Relaxed point defects in Ga2Si2O7 (C2/c)

Each is one defect in a periodic cell, named by the atoms that it adds and removes. Nearby atoms may have rearranged, and its site needn't be the most stable one. Unless it was free, the lattice is the bulk crystal's, which may come from another functional.

One O vacancy (Ga20O69Si20), relaxed in r2SCAN:
109
Lattice="10.4234 -3.9592 0.1568 6.8909 3.9592 -8.7153 17.4302 0 9.0811" pbc="T T T"
O 11.067 2.642 -7.718
O 15.219 1.272 -7.61
O 17.613 -0.098 -7.317
Si 14.524 0.01 -6.814
O 12.997 0.422 -6.447
O 19.946 0.465 -6.277
Si 18.438 -0.004 -5.9
O 15.341 -0.153 -5.386
O 22.305 -0.135 -5.276
O 10.811 1.253 -5.214
O 7.935 2.626 -5.19
O 17.723 1.245 -5.097
O 14.82 2.626 -5.067
Ga 9.059 1.408 -4.47
Ga 15.96 1.421 -4.342
Ga 15.226 -1.436 -3.996
Ga 11.771 2.54 -4.046
Ga 18.691 2.517 -3.944
O 5.927 1.319 -3.407
O 12.896 1.329 -3.308
O 10.015 2.698 -3.3
O 13.469 -1.259 -3.238
O 19.832 1.317 -3.213
O 16.934 2.707 -3.189
O 8.913 0.139 -3.078
O 15.867 0.137 -2.955
O 22.818 0.149 -2.832
Si 5.841 -0.006 -2.52
Si 12.807 0.009 -2.419
Si 19.759 -0.005 -2.321
Si 26.684 0.005 -2.201
O 11.284 -0.366 -2.005
O 18.238 -0.415 -1.946
O 25.169 -0.41 -1.799
Si 9.747 0.028 -1.664
Si 16.726 0.001 -1.552
Si 23.651 0.008 -1.411
Si 30.615 0.003 -1.358
O 6.704 0.128 -1.118
O 13.672 0.142 -1.02
O 20.596 0.147 -0.908
O 9.114 -1.213 -0.798
O 27.538 0.154 -0.797
O 9.616 1.37 -0.808
O 13.115 -2.606 -0.67
O 16.064 -1.266 -0.73
O 16.646 1.322 -0.661
O 19.514 2.708 -0.686
O 22.968 -1.26 -0.595
O 23.57 1.338 -0.532
Ga 7.362 -1.449 -0.074
Ga 14.325 -1.429 0.009
Ga 21.203 -1.452 0.128
Ga 17.766 2.541 0.076
Ga 24.663 2.605 0.186
Ga 17.017 -2.556 0.44
Ga 13.491 1.392 0.393
Ga 10.188 -2.321 0.513
Ga 20.485 1.425 0.483
Ga 27.384 1.431 0.604
O 11.695 1.048 1.018
O 15.251 -2.711 1.184
O 18.122 -1.333 1.194
O 18.73 1.251 1.242
O 21.603 2.634 1.235
O 25.011 -1.336 1.301
O 7.186 -0.163 1.329
O 25.634 1.261 1.347
O 14.165 -0.166 1.417
O 21.118 -0.171 1.519
O 28.054 -0.143 1.63
Si 11.008 -0.196 1.889
Si 4.141 0.013 1.876
Si 18.044 -0.001 2.068
Si 24.967 0.002 2.172
O 9.543 0.353 2.344
O 16.524 0.426 2.44
O 23.459 0.428 2.582
Si 8.016 -0.018 2.749
Si 15.013 -0.01 2.827
Si 21.945 -0.017 2.938
Si 28.914 0.003 3.031
O 11.915 -0.245 3.295
O 18.874 -0.146 3.489
O 25.826 -0.156 3.576
O 17.795 -2.703 3.73
O 14.941 -1.329 3.718
O 24.74 -2.722 3.805
O 21.864 -1.378 3.769
O 21.268 1.227 3.775
O 28.834 -1.319 3.921
Ga 22.982 -2.575 4.518
Ga 16.048 -2.519 4.502
Ga 19.514 1.424 4.517
Ga 18.751 -1.415 4.899
Ga 25.685 -1.43 4.979
O 19.877 -2.63 5.628
O 26.826 -2.612 5.739
O 23.92 -1.263 5.712
O 17.013 -1.23 5.669
O 12.454 0.131 5.775
O 19.391 0.165 5.929
Si 16.348 0.042 6.506
O 14.821 -0.409 6.834
O 21.745 -0.37 6.975
Si 20.219 0.028 7.35
O 17.163 0.227 7.926
O 23.646 -2.63 8.244
O 19.544 -1.236 8.158
